Relaxed structures from a DFT study of CH2C(O)CHC(CH)O adsorbed on Pt(111)

They can include metastable forms and reference structures, such as a clean host or a free molecule. Learned potentials proposed many of the starting structures, and made any amorphous part.

A slab (C5H4O2Pt76), relaxed in rev-vdW-DF2 with the first 38 atoms held:
87
Lattice="12.1874 0 0 -6.0937 10.5546 0 0 0 25" pbc="T T F"
Pt 0 0 6
Pt 4.811 0.555 6
Pt 9.622 1.111 6
Pt 2.245 1.667 6
Pt 7.056 2.222 6
Pt -0.321 2.777 6
Pt 4.49 3.333 6
Pt 9.301 3.889 6
Pt 1.924 4.444 6
Pt 6.735 5 6
Pt -0.641 5.555 6
Pt 4.169 6.111 6
Pt -3.207 6.666 6
Pt 1.604 7.222 6
Pt 6.414 7.777 6
Pt -0.962 8.333 6
Pt 3.849 8.888 6
Pt -3.528 9.444 6
Pt 1.283 9.999 6
Pt 3.207 0.37 8.283
Pt 8.018 0.926 8.283
Pt 0.641 1.481 8.283
Pt 5.452 2.037 8.283
Pt 10.263 2.592 8.283
Pt 2.886 3.148 8.283
Pt 7.697 3.703 8.283
Pt 0.321 4.259 8.283
Pt 5.132 4.814 8.283
Pt -2.245 5.37 8.283
Pt 2.566 5.925 8.283
Pt 7.377 6.481 8.283
Pt 0 7.036 8.283
Pt 4.811 7.592 8.283
Pt -2.566 8.147 8.283
Pt 2.245 8.703 8.283
Pt -5.132 9.258 8.283
Pt -0.321 9.814 8.283
Pt 4.49 10.369 8.283
Pt 1.611 0.183 10.509
Pt 6.413 0.745 10.526
Pt 11.222 1.308 10.536
Pt 8.635 2.416 10.533
Pt 1.287 2.982 10.55
Pt -1.282 4.077 10.536
Pt 8.332 5.185 10.527
Pt 5.763 6.298 10.545
Pt -1.582 6.841 10.536
Pt -4.153 7.962 10.518
Pt -1.905 9.63 10.531
Pt 3.862 1.871 10.557
Pt 6.055 3.525 10.589
Pt 3.527 4.631 10.581
Pt 0.995 5.725 10.607
Pt 3.2 7.403 10.579
Pt 0.661 8.491 10.567
Pt 5.438 9.076 10.558
Pt 2.892 10.177 10.564
Pt 0.023 0.034 12.817
Pt 4.811 0.568 12.836
Pt 9.611 1.168 12.822
Pt 2.234 1.617 12.774
Pt 7.038 2.256 12.847
Pt -0.329 2.789 12.835
Pt 9.311 3.908 12.829
Pt 6.79 5.016 12.83
Pt -0.639 5.549 12.838
Pt 4.244 6.167 12.85
Pt -3.178 6.678 12.826
Pt 6.487 7.801 12.799
Pt -0.974 8.35 12.831
Pt -3.508 9.45 12.822
Pt 1.25 10.059 12.811
Pt 3.872 8.981 12.874
Pt 4.495 3.369 13.016
Pt 1.93 4.428 12.975
Pt 1.555 7.239 12.964
C 3.156 3.808 14.522
C 4.055 6.224 14.935
C 3.191 7.43 15.023
O 3.753 8.594 14.97
H 2.803 2.929 15.082
C 1.738 7.33 15.076
H 5.045 6.426 15.371
H 1.25 8.246 15.424
C 3.487 4.918 15.459
H 1.321 6.416 15.51
O 3.29 4.793 16.659

A slab (C5H4O2Pt76), relaxed in rev-vdW-DF2 with the first 38 atoms held:
87
Lattice="12.1874 0 0 -6.0937 10.5546 0 0 0 25" pbc="T T F"
Pt 0 0 6
Pt 4.811 0.555 6
Pt 9.622 1.111 6
Pt 2.245 1.667 6
Pt 7.056 2.222 6
Pt -0.321 2.777 6
Pt 4.49 3.333 6
Pt 9.301 3.889 6
Pt 1.924 4.444 6
Pt 6.735 5 6
Pt -0.641 5.555 6
Pt 4.169 6.111 6
Pt -3.207 6.666 6
Pt 1.604 7.222 6
Pt 6.414 7.777 6
Pt -0.962 8.333 6
Pt 3.849 8.888 6
Pt -3.528 9.444 6
Pt 1.283 9.999 6
Pt 3.207 0.37 8.283
Pt 8.018 0.926 8.283
Pt 0.641 1.481 8.283
Pt 5.452 2.037 8.283
Pt 10.263 2.592 8.283
Pt 2.886 3.148 8.283
Pt 7.697 3.703 8.283
Pt 0.321 4.259 8.283
Pt 5.132 4.814 8.283
Pt -2.245 5.37 8.283
Pt 2.566 5.925 8.283
Pt 7.377 6.481 8.283
Pt 0 7.036 8.283
Pt 4.811 7.592 8.283
Pt -2.566 8.147 8.283
Pt 2.245 8.703 8.283
Pt -5.132 9.258 8.283
Pt -0.321 9.814 8.283
Pt 4.49 10.369 8.283
Pt 1.609 0.178 10.521
Pt 6.423 0.744 10.534
Pt 3.85 1.855 10.524
Pt 8.667 2.406 10.525
Pt 6.084 3.521 10.535
Pt 5.761 6.282 10.541
Pt 3.225 7.411 10.522
Pt 5.472 9.073 10.53
Pt 2.913 10.193 10.531
Pt 11.256 1.331 10.578
Pt 1.284 2.974 10.574
Pt -1.267 4.078 10.574
Pt 3.488 4.623 10.599
Pt 8.342 5.187 10.559
Pt 0.981 5.736 10.554
Pt -1.612 6.849 10.553
Pt -4.154 7.93 10.578
Pt 0.634 8.52 10.556
Pt -1.917 9.62 10.561
Pt 4.842 0.6 12.829
Pt 9.661 1.122 12.835
Pt 2.299 1.607 12.805
Pt 7.074 2.232 12.832
Pt 4.502 3.331 12.845
Pt 9.29 3.857 12.801
Pt 6.714 4.99 12.837
Pt -0.613 5.643 12.791
Pt 1.69 7.257 12.785
Pt 6.405 7.766 12.834
Pt 3.877 8.897 12.829
Pt -3.549 9.441 12.821
Pt 1.338 10.044 12.818
Pt -6.078 10.531 12.835
Pt 4.167 6.089 12.854
Pt -0.935 8.44 12.868
Pt -0.29 2.741 12.98
Pt -3.249 6.624 12.98
Pt 1.924 4.386 13.051
C 0.719 3.612 14.553
C -0.345 5.895 14.863
H 0.62 6.408 15.025
C -1.455 6.85 15.029
O -1.14 8.104 14.985
C -2.866 6.464 15.071
H 1.217 2.865 15.189
C -0.252 4.473 15.333
H -3.061 5.441 15.413
H -3.502 7.22 15.545
O -0.886 4.018 16.272

A slab (C5H4O2Pt76), relaxed in rev-vdW-DF2 with the first 38 atoms held:
87
Lattice="12.1874 0 0 -6.0937 10.5546 0 0 0 25" pbc="T T F"
Pt 0 0 6
Pt 4.811 0.555 6
Pt 9.622 1.111 6
Pt 2.245 1.667 6
Pt 7.056 2.222 6
Pt -0.321 2.777 6
Pt 4.49 3.333 6
Pt 9.301 3.889 6
Pt 1.924 4.444 6
Pt 6.735 5 6
Pt -0.641 5.555 6
Pt 4.169 6.111 6
Pt -3.207 6.666 6
Pt 1.604 7.222 6
Pt 6.414 7.777 6
Pt -0.962 8.333 6
Pt 3.849 8.888 6
Pt -3.528 9.444 6
Pt 1.283 9.999 6
Pt 3.207 0.37 8.283
Pt 8.018 0.926 8.283
Pt 0.641 1.481 8.283
Pt 5.452 2.037 8.283
Pt 10.263 2.592 8.283
Pt 2.886 3.148 8.283
Pt 7.697 3.703 8.283
Pt 0.321 4.259 8.283
Pt 5.132 4.814 8.283
Pt -2.245 5.37 8.283
Pt 2.566 5.925 8.283
Pt 7.377 6.481 8.283
Pt 0 7.036 8.283
Pt 4.811 7.592 8.283
Pt -2.566 8.147 8.283
Pt 2.245 8.703 8.283
Pt -5.132 9.258 8.283
Pt -0.321 9.814 8.283
Pt 4.49 10.369 8.283
Pt 6.411 0.728 10.52
Pt 3.846 1.871 10.539
Pt 8.668 2.379 10.518
Pt 1.297 2.964 10.536
Pt 6.101 3.505 10.524
Pt -1.273 4.043 10.534
Pt 0.977 5.725 10.525
Pt -1.599 6.833 10.549
Pt 0.645 8.507 10.522
Pt 2.897 10.149 10.545
Pt 1.596 0.168 10.608
Pt 11.251 1.252 10.575
Pt 3.561 4.668 10.606
Pt 8.364 5.179 10.563
Pt 5.785 6.279 10.56
Pt 3.224 7.382 10.556
Pt -4.148 7.958 10.564
Pt 5.457 9.036 10.577
Pt -1.945 9.632 10.554
Pt 4.819 0.583 12.82
Pt 9.585 1.083 12.822
Pt 2.268 1.711 12.831
Pt 7.055 2.197 12.83
Pt -0.298 2.756 12.837
Pt 9.335 3.787 12.836
Pt 1.958 4.451 12.848
Pt 6.768 4.887 12.816
Pt -0.582 5.492 12.823
Pt 1.543 7.186 12.818
Pt 6.585 7.653 12.81
Pt -0.941 8.329 12.802
Pt 1.211 10.02 12.836
Pt 4.504 3.373 12.852
Pt -3.07 6.517 12.885
Pt 3.666 8.901 12.86
Pt -3.47 9.499 12.945
Pt 6.031 10.522 12.899
Pt 4.21 6.206 13.087
C 4.321 7.808 14.437
C 5.667 8.398 14.788
O 5.789 9.691 14.906
O -3.12 6.932 15.031
C 6.797 7.508 14.957
C -3.969 7.901 15.06
C -3.501 9.282 15.067
H 6.601 6.473 15.256
H 3.612 7.659 15.267
H -2.47 9.374 15.426
H -4.198 10.026 15.46

A slab (C5H4O2Pt76), relaxed in rev-vdW-DF2 with the first 38 atoms held:
87
Lattice="12.1874 0 0 -6.0937 10.5546 0 0 0 25" pbc="T T F"
Pt 0 0 6
Pt 4.811 0.555 6
Pt 9.622 1.111 6
Pt 2.245 1.667 6
Pt 7.056 2.222 6
Pt -0.321 2.777 6
Pt 4.49 3.333 6
Pt 9.301 3.889 6
Pt 1.924 4.444 6
Pt 6.735 5 6
Pt -0.641 5.555 6
Pt 4.169 6.111 6
Pt -3.207 6.666 6
Pt 1.604 7.222 6
Pt 6.414 7.777 6
Pt -0.962 8.333 6
Pt 3.849 8.888 6
Pt -3.528 9.444 6
Pt 1.283 9.999 6
Pt 3.207 0.37 8.283
Pt 8.018 0.926 8.283
Pt 0.641 1.481 8.283
Pt 5.452 2.037 8.283
Pt 10.263 2.592 8.283
Pt 2.886 3.148 8.283
Pt 7.697 3.703 8.283
Pt 0.321 4.259 8.283
Pt 5.132 4.814 8.283
Pt -2.245 5.37 8.283
Pt 2.566 5.925 8.283
Pt 7.377 6.481 8.283
Pt 0 7.036 8.283
Pt 4.811 7.592 8.283
Pt -2.566 8.147 8.283
Pt 2.245 8.703 8.283
Pt -5.132 9.258 8.283
Pt -0.321 9.814 8.283
Pt 4.49 10.369 8.283
Pt 8.653 2.399 10.517
Pt 6.09 3.508 10.535
Pt -1.278 4.058 10.517
Pt 3.534 4.609 10.534
Pt 8.34 5.186 10.529
Pt 0.971 5.719 10.531
Pt 5.791 6.296 10.529
Pt -1.602 6.835 10.522
Pt 3.226 7.391 10.523
Pt 0.653 8.507 10.514
Pt 2.891 10.177 10.526
Pt 1.598 0.158 10.628
Pt 6.386 0.722 10.553
Pt 11.237 1.277 10.553
Pt 3.832 1.823 10.593
Pt 1.303 2.923 10.56
Pt -4.144 7.994 10.601
Pt 5.476 9.081 10.56
Pt -1.964 9.62 10.646
Pt 9.566 1.139 12.815
Pt 7.08 2.232 12.825
Pt -0.348 2.813 12.811
Pt 4.514 3.354 12.831
Pt 9.31 3.876 12.823
Pt 1.946 4.442 12.836
Pt 6.76 4.995 12.832
Pt -0.612 5.51 12.834
Pt 4.19 6.086 12.83
Pt -3.173 6.607 12.826
Pt 1.664 7.179 12.826
Pt 6.423 7.742 12.802
Pt -0.81 8.199 12.787
Pt 3.849 8.844 12.801
Pt 1.333 9.96 12.822
Pt 12.065 0.027 12.94
Pt 4.946 0.601 12.921
Pt 2.186 1.682 12.921
Pt -3.244 9.361 13.151
C -2.001 10.334 14.535
C 1.978 1.138 14.946
O -4.442 9.289 14.965
C -4.992 10.476 14.968
C 11.858 0.031 15.073
H -1.371 9.653 15.126
C 3.38 0.796 15.373
H 11.442 0.983 15.415
H 5.232 9.691 15.405
H 1.558 1.984 15.505
O 3.921 1.306 16.341
